Relaxed point defects in SbN9 (P-1)

Each is one defect in a periodic cell, named by the atoms that it adds and removes. Nearby atoms may have rearranged, and its site needn't be the most stable one. Unless it was free, the lattice is the bulk crystal's, which may come from another functional.

Ru in place of one N atom (N71RuSb8, charge -4, atomic moments summing to 0.7 μB), loosely relaxed in r2SCAN+rVV10:
80
Lattice="4.5097 6.3147 -6.339 3.0279 -7.3066 -6.3977 -8.565 6.342 -6.2324" pbc="T T T"
N -1.431 6.126 -17.546
N -2.166 3.248 -16.855
N 0.775 3.354 -16.313
N -2.631 3.671 -15.891
N -0.518 5.912 -14.525
N -3.402 8.089 -14.416
N 1.546 1.577 -13.81
Sb -0.277 2.8 -13.8
N -4.003 5.305 -13.728
N -3.968 8.46 -13.415
N -3.38 4.456 -13.27
N -2.695 3.554 -12.82
N -1.323 1.248 -12.615
N -0.293 8.177 -12.495
N 5.479 1.065 -12.416
N -0.603 0.354 -12.207
N 0.806 3.155 -11.987
N 0.529 7.476 -11.951
N 6.322 0.4 -11.86
N 0.088 -0.471 -11.805
Sb 2.53 2.071 -11.586
N -5.493 3.203 -11.611
Sb -2.917 9.085 -11.546
N -4.766 10.13 -11.509
Sb -3.593 2.16 -11.402
N 1.367 6.863 -11.439
N 0.196 4.116 -11.171
N -2.392 5.915 -10.751
N -2.933 -0.868 -10.733
N -5.994 3.695 -10.611
N -0.177 -3.095 -10.497
N 3.41 -1.118 -10.477
N -3.335 -1.887 -10.359
N 3.544 4.613 -10.361
N -2.79 4.903 -10.38
N 3.025 -2.127 -10.064
N 3.033 3.556 -10.043
N -3.185 3.825 -9.973
N -0.197 3.817 -10.04
N 2.643 -3.225 -9.722
N -6.485 4.17 -9.691
N -0.573 -2.732 -9.481
N -0.541 0.809 -9.402
N -0.474 8.056 -9.38
N 5.622 1.388 -9.183
N -3.799 8.441 -9.099
N -4.318 1.685 -9.038
Ru -0.616 2.368 -8.881
N 2.488 1.102 -8.826
N -4.127 7.345 -8.725
N -4.669 0.604 -8.606
N 2.265 7.188 -8.55
N 4.224 -5.162 -8.371
N 1.99 0.102 -8.378
N -0.972 8.467 -8.432
N 1.87 6.149 -8.252
N -4.466 6.301 -8.346
N 1.511 -0.853 -7.937
Sb 1.815 2.933 -7.804
Sb 1.737 -3.798 -7.605
Sb -3.757 3.282 -7.578
N -1.995 -1.122 -7.439
N -1.113 5.835 -7.394
N 3.705 -4.739 -7.349
N -1.9 2.545 -7.317
N -1.385 -1.988 -6.991
N -7.334 5.03 -7.022
N -0.488 5.071 -6.801
N -0.756 -2.927 -6.531
N -6.55 4.249 -6.519
N 0.175 4.239 -6.212
N 1.433 1.675 -6.052
N 2.281 0.938 -5.6
Sb -1.062 2.549 -5.451
N -2.795 3.852 -5.18
N 3.066 0.231 -5.139
N -0.449 -0.709 -4.294
N 1.678 1.746 -2.932
N -1.84 1.951 -2.595
N 0.51 -0.568 -1.292

Si in place of one N atom (N71Sb8Si, charge -1), loosely relaxed in r2SCAN+rVV10:
80
Lattice="4.5097 6.3147 -6.339 3.0279 -7.3066 -6.3977 -8.565 6.342 -6.2324" pbc="T T T"
N 0.736 3.077 -16.392
N -2.612 3.565 -15.992
N 2.229 1.126 -14.615
N -0.149 6.593 -14.616
N -0.876 5.735 -14.398
Sb -0.22 2.602 -13.873
N 1.724 1.609 -13.613
N -3.73 4.954 -13.489
N -2.963 4.234 -13.024
N -2.13 3.475 -12.553
N -1.008 1.091 -12.528
N 5.468 1.35 -12.474
N -0.411 8.331 -12.113
N -0.199 0.358 -11.985
N 6.139 0.44 -12.011
N 0.227 7.343 -11.779
N -5.432 3.168 -11.719
N 0.974 3.168 -11.655
N 6.751 -0.421 -11.558
N -4.822 9.976 -11.631
N 0.882 6.439 -11.508
Sb -2.838 8.871 -11.505
N 0.551 -0.312 -11.436
Sb 2.832 2.144 -11.288
Sb -2.801 1.877 -11.021
N -3.026 -1.15 -10.882
N 3.5 -0.793 -10.777
N -6.005 3.535 -10.719
N 0.486 3.719 -10.67
N -2.549 5.86 -10.565
N -5.262 10.446 -10.589
N -0.143 -2.963 -10.524
N -3.402 -2.159 -10.48
N 3.16 -1.842 -10.409
N -2.882 4.831 -10.154
N 2.83 -2.935 -10.028
N 3.437 3.778 -10.013
N 0.034 4.236 -9.759
N -1.397 1.421 -9.723
N -3.208 3.748 -9.726
N -6.477 3.881 -9.721
N -0.654 -2.577 -9.578
N 5.359 1.133 -9.28
N 2.045 1.738 -9.219
N -0.322 7.98 -9.156
N -3.802 8.409 -9.003
N 1.613 0.649 -8.859
N -4.261 7.341 -8.628
N 1.194 -0.334 -8.45
N -3.902 1.207 -8.517
N 4.843 1.595 -8.368
Si -2.055 1.131 -8.257
N -4.705 6.338 -8.287
N 2.08 6.367 -8.29
N -1.959 -0.55 -7.705
N 3.848 -4.727 -7.525
Sb 2.546 3.296 -7.453
N -1.451 5.583 -7.517
Sb 2.076 -3.608 -7.395
N 4.328 2.065 -7.364
N -1.365 -1.427 -7.167
Sb -3.7 3.395 -7.085
N -7.329 4.776 -7.087
N -0.64 4.907 -7.053
N -2.032 2.212 -6.946
N -0.842 -2.35 -6.702
N -6.572 3.983 -6.557
N 0.169 4.149 -6.555
N 1.522 1.808 -6.302
N 2.19 0.887 -5.838
N 2.775 0.017 -5.38
Sb -0.803 2.676 -5.211
N -2.638 3.937 -5.146
N -0.353 -0.432 -4.477
N -0.706 -1.459 -4.105
N 1.544 1.725 -3.209
N -1.71 2.194 -2.665
N -2.063 1.094 -2.299
N 1.158 2.151 -2.214
N 0.546 -0.82 -1.392

Si in place of one N atom (N71Sb8Si, charge +1), loosely relaxed in r2SCAN+rVV10:
80
Lattice="4.5097 6.3147 -6.339 3.0279 -7.3066 -6.3977 -8.565 6.342 -6.2324" pbc="T T T"
N 0.963 4.288 -16.413
N -2.744 3.661 -16.118
N 0.394 3.265 -16.049
N 1.976 1.32 -14.709
N -0.633 5.856 -14.614
N -3.514 7.767 -14.36
Sb -0.242 2.962 -13.932
N 1.551 1.756 -13.648
N -3.489 3.886 -13.431
N -4.034 8.324 -13.393
N -2.729 3.037 -12.998
N -0.444 8.105 -12.507
N 5.426 1.461 -12.297
N 6.081 0.519 -11.872
N 0.27 7.299 -11.921
Sb -3.687 1.559 -11.553
Sb 3.468 2.048 -11.562
N -4.831 9.915 -11.619
N 6.78 -0.323 -11.527
N -0.794 1.619 -11.534
N -5.117 3.141 -11.453
N 0.467 -0.409 -11.428
N -0.197 0.518 -11.402
Sb -2.92 8.925 -11.435
N 1.397 3.733 -11.284
N -2.556 5.862 -11.345
N 0.912 6.549 -11.336
N 3.496 -1.007 -10.683
N -1.811 1.845 -10.555
N -5.322 10.455 -10.636
N -2.987 -1.118 -10.488
N -2.567 5.072 -10.514
N -5.605 3.569 -10.429
N 0.717 3.605 -10.369
N 3.035 -1.994 -10.316
N 2.57 -3.083 -10.022
N 4.029 3.447 -10.013
N -0.65 -2.703 -9.851
N -2.631 4.28 -9.592
N -6.09 4.021 -9.487
N 0.095 3.488 -9.336
N -0.652 8.218 -9.308
N -4.305 1.564 -9.176
Si -1.565 2.914 -9.239
N 2.335 1.499 -9.062
N 5.494 0.917 -9.048
N -4.716 0.512 -8.727
N 1.718 0.498 -8.744
N 2.252 7.455 -8.584
N -4.02 8.593 -8.594
N 1.123 -0.452 -8.476
N 2.055 6.389 -8.198
Sb 1.854 -3.515 -7.99
N -4.412 7.617 -7.974
N 3.457 -4.852 -7.666
N 4.348 -1.66 -7.603
N -2.02 2.575 -7.649
Sb 2.64 3.075 -7.552
N -2.196 -1.258 -7.521
N -4.801 6.668 -7.453
Sb -4.004 3.264 -7.416
N -7.887 5.625 -7.438
N -0.964 5.958 -7.411
N -1.44 -2.001 -7.074
N -7.242 4.883 -6.852
N -0.379 5.087 -6.949
N -0.598 -2.772 -6.656
N 0.257 4.154 -6.473
N 1.51 1.773 -6.285
N -6.506 4.099 -6.258
N 2.112 0.797 -5.841
Sb -0.985 2.549 -5.808
N -2.825 3.78 -5.501
N 2.662 -0.104 -5.399
N -0.228 -0.608 -4.352
N -3.275 4.188 -4.442
N -0.344 -1.704 -4.042
N 1.594 1.691 -3.185
N -2.085 2.242 -2.734
N 1.012 2.071 -2.274

Si in place of one N atom (N71Sb8Si, charge +3), loosely relaxed in r2SCAN+rVV10:
80
Lattice="4.5097 6.3147 -6.339 3.0279 -7.3066 -6.3977 -8.565 6.342 -6.2324" pbc="T T T"
N 0.766 3.096 -16.3
N -2.321 3.439 -15.745
N 2.25 1.114 -14.623
N -0.684 5.943 -14.565
Sb -0.759 2.888 -14.285
N 1.835 1.622 -13.672
N -3.565 4.428 -13.439
N -2.782 3.593 -12.982
N -1.584 1.401 -12.614
N 5.32 1.216 -12.44
N -0.355 8.325 -12.153
N -0.852 0.525 -12.148
N 6.057 0.332 -11.997
N 0.434 7.316 -11.997
Sb -3.562 2.007 -11.761
N -0.14 -0.268 -11.737
N 6.71 -0.494 -11.557
N 1.123 3.232 -11.579
N -4.797 10.048 -11.532
Sb -2.41 8.781 -11.416
Sb 3.109 2.054 -11.324
N 0.324 6.338 -11.218
N 3.431 -1.043 -10.761
N -3.113 -1.061 -10.726
N -6.074 3.694 -10.658
N 0.613 3.783 -10.682
N 3.177 -2.128 -10.469
N -5.1 10.395 -10.457
N -3.42 -2.103 -10.362
N -2.763 5.656 -10.36
N -3.204 4.637 -10.29
N 2.933 -3.272 -10.129
N 3.579 3.609 -9.905
N 0.048 4.272 -9.76
N -0.489 -2.774 -9.587
N -6.424 4.091 -9.647
Si -0.019 6.164 -9.544
N 5.333 1.171 -9.393
N -1.302 1.431 -9.39
N -0.402 7.951 -9.268
N 2.067 1.647 -9.076
N -3.711 8.345 -8.965
N 2.266 7.189 -8.888
N -4.573 1.84 -8.807
N 1.65 0.557 -8.693
N 1.608 6.197 -8.738
N -4.875 0.706 -8.479
N -4.261 7.34 -8.543
N 4.904 1.586 -8.412
N -1.647 1.866 -8.384
N 4.187 -5.27 -8.281
N 1.246 -0.455 -8.342
N -4.768 6.375 -8.182
N -1.003 5.766 -7.971
N 4.296 -1.13 -7.647
Sb 2.659 3.126 -7.549
N 4.46 2.012 -7.356
N -1.683 -1.031 -7.32
N -2.026 2.341 -7.324
Sb -4.049 3.296 -7.297
N -0.501 4.961 -7.261
N 3.726 -4.828 -7.225
Sb 1.682 -3.517 -7.234
N -7.217 4.741 -6.969
N -1.075 -1.897 -6.894
N 0.061 4.199 -6.578
N -6.396 3.958 -6.511
N -0.424 -2.844 -6.433
N 1.597 1.867 -6.145
N 2.256 0.955 -5.651
N 2.93 -3.08 -5.491
N -2.616 3.804 -5.258
N 2.869 0.112 -5.177
Sb -0.795 2.609 -5.233
N -0.294 -0.547 -4.309
N -3.068 4.177 -4.184
N -0.608 -1.593 -3.965
N 1.531 1.633 -2.883
N -1.59 1.817 -2.696
N 0.601 -0.869 -1.205

Si in place of one N atom (N71Sb8Si, atomic moments summing to 0.7 μB), loosely relaxed in r2SCAN+rVV10:
80
Lattice="4.5097 6.3147 -6.339 3.0279 -7.3066 -6.3977 -8.565 6.342 -6.2324" pbc="T T T"
N 0.728 3.107 -16.366
N -2.627 3.556 -15.995
N 2.213 1.107 -14.629
N -0.213 6.553 -14.642
N -0.956 5.72 -14.392
Sb -0.211 2.578 -13.902
N 1.703 1.602 -13.634
N -3.838 4.975 -13.576
N -3.104 4.237 -13.092
N -2.29 3.455 -12.618
N -1.068 1.113 -12.533
N 5.523 1.323 -12.448
N -0.397 8.37 -12.122
N -0.276 0.381 -11.966
N 6.201 0.426 -11.969
N 0.23 7.368 -11.81
N -5.336 3.097 -11.674
N 0.982 3.151 -11.639
N 0.862 6.442 -11.558
N -4.814 9.997 -11.637
N 6.819 -0.42 -11.496
Sb -2.838 8.919 -11.512
N 0.462 -0.291 -11.4
Sb -3.025 1.971 -11.162
Sb 2.813 2.115 -11.246
N -2.967 -1.107 -10.755
N 3.47 -0.842 -10.757
N -5.932 3.497 -10.694
N 0.494 3.701 -10.654
N -2.502 5.815 -10.572
N -5.266 10.451 -10.592
N -0.128 -2.995 -10.504
N -3.376 -2.125 -10.407
N 3.154 -1.899 -10.401
N -2.823 4.778 -10.189
N 2.847 -3.006 -10.027
N 3.448 3.748 -10
N -3.15 3.687 -9.761
N -1.469 1.546 -9.734
N -6.452 3.872 -9.734
N 0.041 4.214 -9.739
N -0.632 -2.64 -9.543
N 5.337 1.131 -9.28
N 2.054 1.713 -9.202
N -0.324 7.95 -9.157
N -3.784 8.406 -9.02
N 1.61 0.627 -8.846
N -4.237 7.332 -8.651
N -3.961 1.154 -8.583
N 1.181 -0.353 -8.44
N 4.849 1.609 -8.361
N -4.678 6.323 -8.327
N 2.083 6.365 -8.274
Si -2.173 1.129 -8.241
N -1.967 -0.554 -7.855
N 3.887 -4.767 -7.512
N -1.463 5.573 -7.499
Sb 2.102 -3.652 -7.409
N 4.355 2.097 -7.353
Sb 2.549 3.303 -7.43
N -1.375 -1.382 -7.229
N -7.308 4.824 -7.08
N -2.049 2.239 -6.987
Sb -3.694 3.447 -7.022
N -0.652 4.895 -7.039
N -0.854 -2.267 -6.708
N -6.546 4.045 -6.532
N 0.16 4.136 -6.546
N 1.534 1.812 -6.28
N 2.199 0.881 -5.831
N 2.785 0.003 -5.388
Sb -0.772 2.66 -5.197
N -2.622 3.93 -5.137
N -0.344 -0.456 -4.45
N -0.697 -1.486 -4.09
N 1.573 1.697 -3.205
N -1.674 2.185 -2.634
N -2.046 1.087 -2.27
N 1.198 2.115 -2.204
N 0.563 -0.788 -1.399

Si in place of one N atom (N71Sb8Si, charge +2, atomic moments summing to 0.7 μB), loosely relaxed in r2SCAN+rVV10:
80
Lattice="4.5097 6.3147 -6.339 3.0279 -7.3066 -6.3977 -8.565 6.342 -6.2324" pbc="T T T"
N -1.469 6.323 -17.809
N 0.686 3.528 -16.258
N -2.572 3.907 -16.152
N 1.973 1.163 -14.723
N -0.364 6.474 -14.423
N -1.02 5.716 -13.877
Sb -0.297 2.682 -13.689
N -3.99 5.091 -13.703
N 1.591 1.602 -13.649
N -3.368 4.184 -13.389
N -2.675 3.229 -13.048
N 5.416 1.395 -12.46
N -1.077 1.265 -12.295
Sb -3.707 1.521 -12.275
N -0.323 8.261 -12.256
N 6.257 0.652 -12.012
N -0.27 0.475 -11.822
N -5.226 2.968 -11.779
N 0.392 7.379 -11.783
Sb -2.985 8.975 -11.655
N -4.719 10.199 -11.705
N 1.068 3.199 -11.617
Sb 2.971 2.115 -11.514
N 0.479 -0.252 -11.35
N 1.017 6.542 -11.316
N -2.518 5.687 -10.794
N -5.156 10.709 -10.679
N 3.501 -0.868 -10.582
N -5.502 3.311 -10.644
N 0.641 3.654 -10.569
N -2.827 -0.714 -10.391
N 2.987 -1.851 -10.281
N -2.651 4.743 -10.223
N -3.376 -1.742 -10.122
N 2.456 -2.91 -9.983
N 3.593 3.613 -10.029
N -0.736 -2.582 -9.821
Si -2.986 0.949 -9.823
N -5.818 3.686 -9.602
N 0.252 4.085 -9.577
N -0.695 8.046 -9.328
N 5.495 1.138 -9.183
N -1.417 1.34 -9.168
N 2.097 1.63 -9.075
N -3.954 8.618 -8.881
N 1.603 0.582 -8.679
N -4.216 1.062 -8.588
N 2.177 7.527 -8.618
N -4.222 7.484 -8.515
N 1.131 -0.4 -8.326
N 5.019 1.625 -8.268
N -4.497 6.416 -8.185
N 2.049 6.449 -8.245
N -1.24 1.772 -8.022
N 3.356 -4.697 -7.836
Sb 1.556 -3.493 -7.742
Sb 2.459 3.24 -7.645
N -7.551 5.766 -7.647
N -2.234 -1.138 -7.467
N -1.2 5.787 -7.457
N 4.469 2.162 -7.301
Sb -3.886 3.342 -7.194
N -1.517 -1.945 -7.071
N -1.887 2.354 -7.131
N -6.991 4.956 -7.065
N -0.499 5.03 -6.961
N -0.756 -2.806 -6.669
N -6.351 4.098 -6.45
N 0.257 4.207 -6.451
N 1.539 1.885 -6.22
N 2.198 0.946 -5.78
N -2.755 3.929 -5.413
N 2.789 0.078 -5.323
Sb -0.732 2.769 -5.201
N -0.259 -0.546 -4.436
N -3.31 4.344 -4.398
N -0.581 -1.591 -4.088
N 1.541 1.99 -3.368
N -2.22 2.349 -2.718
N 0.908 2.303 -2.464

Sc in place of one Sb atom (N72Sb7Sc, charge -2), relaxed in r2SCAN+rVV10:
80
Lattice="4.5097 6.3147 -6.339 3.0279 -7.3066 -6.3977 -8.565 6.342 -6.2324" pbc="T T T"
N 0.646 3.73 -16.431
N -2.519 3.31 -15.742
N 2.179 1.391 -14.615
N -0.769 5.912 -14.641
Sb -0.993 2.941 -14.22
N 1.686 1.665 -13.551
N -3.583 4.398 -13.413
N -3.983 8.427 -13.392
N -2.847 3.526 -12.985
N -1.678 1.352 -12.592
N -0.231 8.086 -12.623
N 5.374 1.249 -12.397
N -0.839 0.537 -12.225
N 0.498 7.335 -11.993
N -0.044 -0.21 -11.876
N 6.056 0.362 -11.907
Sb 2.809 2.156 -11.575
Sc -3.542 1.934 -11.451
N -5.459 3.032 -11.502
N 1.034 3.305 -11.539
N -4.755 9.914 -11.454
N 6.667 -0.476 -11.417
N 1.155 6.628 -11.37
Sb -2.76 9.175 -11.303
N -3.418 -0.459 -11.02
N -2.251 5.724 -10.774
N -3.649 -1.512 -10.573
N 3.576 -1.036 -10.628
N -5.908 3.558 -10.504
N 0.652 3.715 -10.457
N -2.564 4.665 -10.446
N 3.199 -2.065 -10.292
N -2.883 3.546 -10.097
N 3.61 3.665 -10.065
N -0.643 -2.494 -10
N 2.797 -3.152 -9.904
N -6.309 4.042 -9.542
N 0.218 4.12 -9.474
N -1.062 1.195 -9.442
N -0.464 8.443 -9.287
N 5.48 1.245 -9.181
N -4.293 1.55 -9.206
N -3.668 8.419 -9.027
N -4.792 0.532 -8.75
N 2.157 1.615 -8.848
N -3.965 7.299 -8.671
N 2.357 7.417 -8.559
N 1.712 0.54 -8.517
N -1.48 1.637 -8.47
N -4.28 6.239 -8.344
N 4.2 -5.359 -8.181
N 1.268 -0.488 -8.21
N 5.038 1.661 -8.21
N 1.936 6.402 -8.231
N -1.975 -1.139 -7.595
N 4.269 -1.129 -7.566
Sb -3.803 3.134 -7.65
Sb 1.851 -3.684 -7.355
N -1.933 2.1 -7.437
N -1.146 5.723 -7.414
Sb 2.723 3.231 -7.161
N 3.739 -4.913 -7.137
N -1.322 -1.965 -7.14
N -7.266 4.887 -7.025
N -0.519 4.902 -6.913
N -0.631 -2.854 -6.661
N -6.414 4.188 -6.511
N 0.18 4.026 -6.428
N 1.651 1.788 -5.942
N 2.344 0.884 -5.5
N -2.61 3.703 -5.409
N 2.993 0.038 -5.074
Sb -0.694 2.673 -5.013
N -0.231 -0.509 -4.485
N -3.154 4.271 -4.469
N 2.952 4.056 -4.336
N -0.57 -1.556 -4.126
N 1.595 1.528 -2.761
N -1.713 2.19 -2.573
N 0.472 -0.821 -1.289

Sc in place of one Sb atom (N72Sb7Sc), loosely relaxed in r2SCAN+rVV10:
80
Lattice="4.5097 6.3147 -6.339 3.0279 -7.3066 -6.3977 -8.565 6.342 -6.2324" pbc="T T T"
N 0.696 3.74 -16.551
N -2.689 3.629 -16.032
N 1.962 1.257 -14.66
N -0.736 5.897 -14.61
N -4.069 5.089 -13.753
N 1.501 1.616 -13.587
Sb -0.419 2.78 -13.632
N -3.392 4.256 -13.34
N -2.706 3.349 -12.906
N -0.41 8.236 -12.599
N 5.388 1.308 -12.369
N -1.281 1.346 -12.258
N 0.262 7.386 -12.026
N 6.076 0.418 -11.891
N -0.518 0.452 -11.886
N 1.027 3.205 -11.581
N -4.715 10.144 -11.626
N 0.2 -0.358 -11.526
Sb 2.927 2.108 -11.546
N -5.371 2.995 -11.517
N 0.887 6.597 -11.473
Sb -2.759 9.23 -11.526
N 6.726 -0.406 -11.43
Sc -3.482 1.884 -11.414
N -3.343 -0.427 -11.068
N -3.583 -1.491 -10.653
N 3.489 -0.989 -10.676
N -2.294 5.694 -10.728
N -5.224 10.547 -10.59
N -5.854 3.544 -10.547
N 0.626 3.666 -10.523
N -2.582 4.633 -10.391
N 3.138 -2.025 -10.328
N -2.872 3.501 -10.035
N 3.557 3.599 -10.04
N 2.787 -3.124 -9.927
N -0.734 -2.658 -9.857
N -6.289 4.049 -9.611
N 0.242 4.097 -9.533
N -0.627 8.223 -9.268
N -1.015 1.133 -9.228
N 5.479 1.193 -9.171
N -4.288 1.552 -9.177
N 2.123 1.579 -8.961
N -3.899 8.704 -8.877
N -4.775 0.527 -8.711
N 1.724 0.494 -8.567
N 2.357 7.418 -8.557
N -4.141 7.55 -8.557
N 4.224 -5.274 -8.283
N -1.513 1.603 -8.31
N -4.398 6.464 -8.28
N 1.329 -0.53 -8.226
N 5.024 1.651 -8.228
N 1.931 6.399 -8.239
Sb -3.857 3.197 -7.717
N -2.124 -1.212 -7.575
Sb 2.546 3.132 -7.478
N -1.238 5.652 -7.454
Sb 1.93 -3.682 -7.368
N -2.047 2.097 -7.328
N 3.777 -4.911 -7.199
N 4.518 2.14 -7.222
N -7.31 4.966 -7.163
N -1.443 -2.016 -7.121
N -0.573 4.859 -6.958
N -0.707 -2.881 -6.665
N -6.482 4.226 -6.653
N 0.146 4 -6.464
N 1.699 1.821 -6.028
N 2.411 0.928 -5.583
N -2.637 3.726 -5.33
N 3.046 0.089 -5.126
Sb -0.794 2.673 -5.015
N -0.278 -0.584 -4.491
N -3.204 4.193 -4.351
N -0.614 -1.617 -4.119
N 1.595 1.696 -2.903
N -1.712 2.19 -2.566
N 0.491 -0.69 -1.443

Sc in place of one Sb atom (N72Sb7Sc, charge -1, atomic moments summing to 0.6 μB), loosely relaxed in r2SCAN+rVV10:
80
Lattice="4.5097 6.3147 -6.339 3.0279 -7.3066 -6.3977 -8.565 6.342 -6.2324" pbc="T T T"
N 0.647 3.719 -16.492
N -2.433 3.433 -15.79
N 2.031 1.416 -14.654
N -0.727 5.898 -14.597
Sb -0.791 2.861 -13.976
N 1.503 1.745 -13.613
N -4.802 1.416 -13.383
N -3.501 4.327 -13.373
N -2.788 3.447 -12.927
N -0.279 8.149 -12.61
N -1.522 1.347 -12.468
N 5.364 1.261 -12.396
N -0.703 0.506 -12.101
N 0.434 7.375 -11.987
N 6.044 0.371 -11.909
N 0.068 -0.258 -11.745
Sb 2.773 2.15 -11.609
N 0.965 3.301 -11.557
N -4.765 10.015 -11.554
N -5.436 2.996 -11.509
N 6.665 -0.464 -11.427
Sc -3.527 1.902 -11.411
N 1.086 6.655 -11.374
Sb -2.738 9.192 -11.427
N -3.399 -0.457 -11.041
N -2.261 5.713 -10.741
N -3.637 -1.517 -10.612
N 3.575 -1.032 -10.618
N -5.898 3.541 -10.528
N 0.609 3.711 -10.465
N -5.344 10.458 -10.539
N -2.571 4.655 -10.41
N 3.22 -2.071 -10.284
N -2.885 3.533 -10.058
N 3.539 3.607 -10.073
N 2.851 -3.17 -9.896
N -0.651 -2.523 -9.945
N -6.314 4.045 -9.582
N 0.219 4.108 -9.46
N -1.047 1.183 -9.376
N -0.552 8.425 -9.285
N 5.494 1.22 -9.182
N -4.278 1.541 -9.186
N -3.789 8.501 -9.013
N 2.115 1.59 -8.896
N -4.765 0.52 -8.716
N -4.044 7.37 -8.642
N 2.363 7.414 -8.567
N 1.698 0.509 -8.529
N -1.48 1.635 -8.415
N -4.322 6.303 -8.31
N 4.224 -5.338 -8.21
N 1.283 -0.52 -8.21
N 5.027 1.652 -8.231
N 1.932 6.401 -8.245
Sb -3.817 3.152 -7.693
N 4.368 -1.199 -7.554
N -2.062 -1.132 -7.607
Sb 1.891 -3.705 -7.35
N -1.951 2.111 -7.396
Sb 2.62 3.169 -7.368
N -1.117 5.747 -7.383
N -1.415 -1.963 -7.152
N 4.535 2.105 -7.204
N -7.294 4.904 -7.095
N -0.492 4.917 -6.896
N -0.72 -2.855 -6.683
N -6.442 4.196 -6.584
N 0.199 4.027 -6.419
N 1.675 1.803 -5.982
N 2.376 0.899 -5.546
N -2.595 3.722 -5.369
N 3.015 0.051 -5.112
Sb -0.722 2.671 -5.005
N -0.256 -0.575 -4.48
N -3.145 4.261 -4.416
N -0.615 -1.613 -4.127
N 1.617 1.582 -2.805
N -1.697 2.184 -2.575
N 0.466 -0.789 -1.368

Sc in place of one Sb atom (N72Sb7Sc, charge -3, atomic moments summing to 0.5 μB), loosely relaxed in r2SCAN+rVV10:
80
Lattice="4.5097 6.3147 -6.339 3.0279 -7.3066 -6.3977 -8.565 6.342 -6.2324" pbc="T T T"
N 0.738 3.596 -16.424
N -2.461 3.409 -15.827
N -0.348 6.675 -15.28
N -0.851 5.832 -14.651
N 2.211 1.378 -14.582
Sb -0.962 3.108 -14.303
N 1.697 1.7 -13.542
N -3.589 4.43 -13.485
N -3.985 8.402 -13.457
N -4.81 1.42 -13.376
N -2.839 3.561 -13.077
N -1.651 1.408 -12.545
N -0.29 8.223 -12.537
N 5.363 1.215 -12.435
N -0.818 0.605 -12.157
N 6.059 0.332 -11.956
N 0.466 7.459 -11.968
N -0.02 -0.139 -11.795
Sb 2.768 2.152 -11.561
N -5.474 3.058 -11.589
N 6.694 -0.498 -11.485
Sc -3.516 1.956 -11.461
N 1.023 3.318 -11.526
N -4.709 9.915 -11.504
N 1.148 6.721 -11.404
N -5.488 6.381 -11.275
Sb -2.747 9.112 -11.288
N -3.298 -0.66 -11.152
N -2.275 5.782 -10.856
N 0.022 -3.017 -10.55
N -3.546 -1.665 -10.628
N 3.575 -1.091 -10.637
N -5.952 3.566 -10.593
N -2.609 4.722 -10.536
N 0.631 3.731 -10.449
N 3.263 -2.134 -10.274
N -2.947 3.615 -10.186
N 3.561 3.664 -10.003
N 2.941 -3.238 -9.865
N -0.503 -2.49 -9.674
N -6.355 4.031 -9.623
N -4.378 1.281 -9.53
N 0.191 4.139 -9.47
N -1.218 1.299 -9.374
N 5.429 1.214 -9.264
N -0.409 8.386 -9.233
N -3.648 8.498 -9.05
N 2.11 1.607 -8.837
N -3.976 7.392 -8.681
N 2.415 7.345 -8.584
N 1.677 0.537 -8.477
N -1.668 1.764 -8.42
N 5.011 1.634 -8.284
N -4.326 6.347 -8.342
N 1.963 6.34 -8.261
N 4.242 -5.351 -8.182
N 1.252 -0.486 -8.133
N 4.237 -1.104 -7.604
N -1.981 -1.099 -7.493
Sb -4.031 3.401 -7.517
Sb 1.88 -3.703 -7.366
N -2.134 2.25 -7.411
N -1.12 5.737 -7.349
Sb 2.731 3.2 -7.159
N -7.264 4.854 -7.065
N -1.331 -1.929 -7.041
N -0.514 4.886 -6.873
N -0.638 -2.823 -6.573
N -6.429 4.137 -6.552
N 0.166 3.982 -6.412
N 1.705 1.754 -5.927
N 2.416 0.87 -5.482
N -2.523 3.766 -5.139
Sb -0.723 2.626 -4.997
N -0.228 -0.528 -4.422
N 2.999 4.097 -4.408
N -0.592 -1.565 -4.06
N 1.666 1.556 -2.756
N -1.627 2.106 -2.585
N 0.486 -0.833 -1.322
